Relaxed structures from a DFT study of a free-standing (111) film of 5 cation layers cut from polar orthorhombic (Pca21) HfO2; polar axis c, at -3% biaxial strain, bare, faces named by its polarization as cut

They can include metastable forms, forms that only their symmetry keeps from distorting, and reference structures, such as a clean host or a free molecule. Many lattices were held, and may come from another functional. Learned potentials proposed many of the starting structures, and made any amorphous part.

A bulk crystal (4 Hf and 8 O atoms), relaxed in r2SCAN+rVV10 with the lattice of the film's plane held:
12
Lattice="6.8952 0 0 3.4315 6.1295 0 3.4277 1.9476 3.0132" pbc="T T T"
O 4.52 2.603 0.475
O 1.585 1.965 0.56
O 7.06 5.116 0.875
Hf 3.413 1.06 1.317
Hf 8.554 3.835 1.516
Hf 5.246 4.202 1.458
Hf 10.381 6.987 1.622
O 10.198 4.939 1.701
O 6.747 2.855 2.155
O 5.331 6.183 2.35
O 8.453 6.948 2.498
O 9.665 2.541 2.747

A film (20 Hf and 40 O atoms), relaxed in r2SCAN+rVV10:
60
Lattice="6.8952 0 0 3.4315 6.1295 0 0 0 27.8" pbc="T T F"
O 4.935 3.668 7.004
O 8.383 3.665 7
O 3.22 0.386 7.12
O 6.673 0.384 7.118
Hf 3.221 2.566 7.895
Hf 6.669 2.568 7.893
Hf 4.931 5.594 7.878
Hf 8.38 5.595 7.88
O 1.495 1.638 8.562
O 4.945 1.633 8.552
O 6.662 4.449 8.757
O 3.207 4.45 8.757
O 4.936 5.757 9.986
O 8.381 5.761 9.99
O 3.224 2.392 10.177
O 6.664 2.394 10.181
Hf 3.216 4.575 10.834
Hf 6.663 4.574 10.836
Hf 1.497 1.511 10.884
Hf 4.945 1.51 10.887
O 4.938 3.694 11.513
O 8.389 3.689 11.502
O 3.222 0.321 11.754
O 6.676 0.319 11.754
O 1.499 1.674 13.001
O 4.951 1.671 12.998
O 3.214 4.394 13.258
O 6.668 4.391 13.251
Hf 3.23 0.461 13.846
Hf 6.677 0.459 13.849
Hf 4.941 3.528 13.949
Hf 8.389 3.526 13.954
O 4.94 5.722 14.542
O 8.383 5.726 14.549
O 3.225 2.314 14.799
O 6.668 2.316 14.801
O 4.944 3.669 16.045
O 8.396 3.667 16.046
O 3.23 0.298 16.297
O 6.681 0.294 16.289
Hf 3.227 2.477 16.915
Hf 6.674 2.478 16.913
Hf 4.94 5.542 16.967
Hf 8.388 5.543 16.964
O 1.501 1.596 17.622
O 4.954 1.594 17.618
O 3.22 4.359 17.814
O 6.669 4.356 17.811
O 4.948 5.668 19.044
O 8.39 5.668 19.043
O 3.23 2.35 19.24
O 6.674 2.353 19.246
Hf 1.503 1.422 19.905
Hf 4.95 1.419 19.909
Hf 3.224 4.523 19.923
Hf 6.671 4.523 19.922
O 4.947 3.604 20.684
O 8.398 3.602 20.682
O 3.237 0.322 20.8
O 6.684 0.321 20.798

A film (20 Hf and 40 O atoms), relaxed in r2SCAN+rVV10:
60
Lattice="6.8952 0 0 3.4315 6.1295 0 0 0 27.8" pbc="T T F"
O 4.932 3.679 7.003
O 8.383 3.678 7.002
O 3.221 0.4 7.122
O 6.67 0.396 7.118
Hf 3.22 2.578 7.897
Hf 6.668 2.581 7.894
Hf 4.93 5.606 7.879
Hf 8.378 5.606 7.879
O 1.492 1.649 8.559
O 4.945 1.649 8.558
O 3.209 4.463 8.758
O 6.658 4.46 8.757
O 4.937 5.771 9.988
O 8.378 5.771 9.989
O 3.22 2.403 10.177
O 6.667 2.408 10.185
Hf 3.215 4.587 10.834
Hf 6.662 4.585 10.837
Hf 1.496 1.522 10.886
Hf 4.944 1.522 10.886
O 4.936 3.704 11.509
O 8.391 3.703 11.507
O 3.224 0.333 11.755
O 6.673 0.329 11.753
O 1.495 1.683 13
O 4.953 1.682 12.999
O 6.665 4.4 13.247
O 3.216 4.407 13.259
Hf 3.229 0.471 13.845
Hf 6.676 0.469 13.85
Hf 4.941 3.538 13.949
Hf 8.388 3.538 13.949
O 4.942 5.734 14.542
O 8.379 5.734 14.543
O 3.223 2.322 14.795
O 6.669 2.328 14.8
O 4.939 3.677 16.042
O 8.399 3.677 16.042
O 3.23 0.308 16.296
O 6.678 0.3 16.28
Hf 3.226 2.485 16.911
Hf 6.673 2.486 16.908
Hf 4.938 5.551 16.961
Hf 8.387 5.551 16.96
O 1.497 1.603 17.615
O 4.955 1.603 17.614
O 3.219 4.368 17.812
O 6.668 4.362 17.805
O 4.95 5.676 19.038
O 8.386 5.676 19.039
O 3.227 2.354 19.231
O 6.674 2.361 19.245
Hf 1.502 1.428 19.901
Hf 4.948 1.428 19.902
Hf 3.223 4.532 19.918
Hf 6.67 4.53 19.916
O 4.944 3.61 20.676
O 8.399 3.609 20.676
O 3.236 0.33 20.798
O 6.684 0.325 20.791
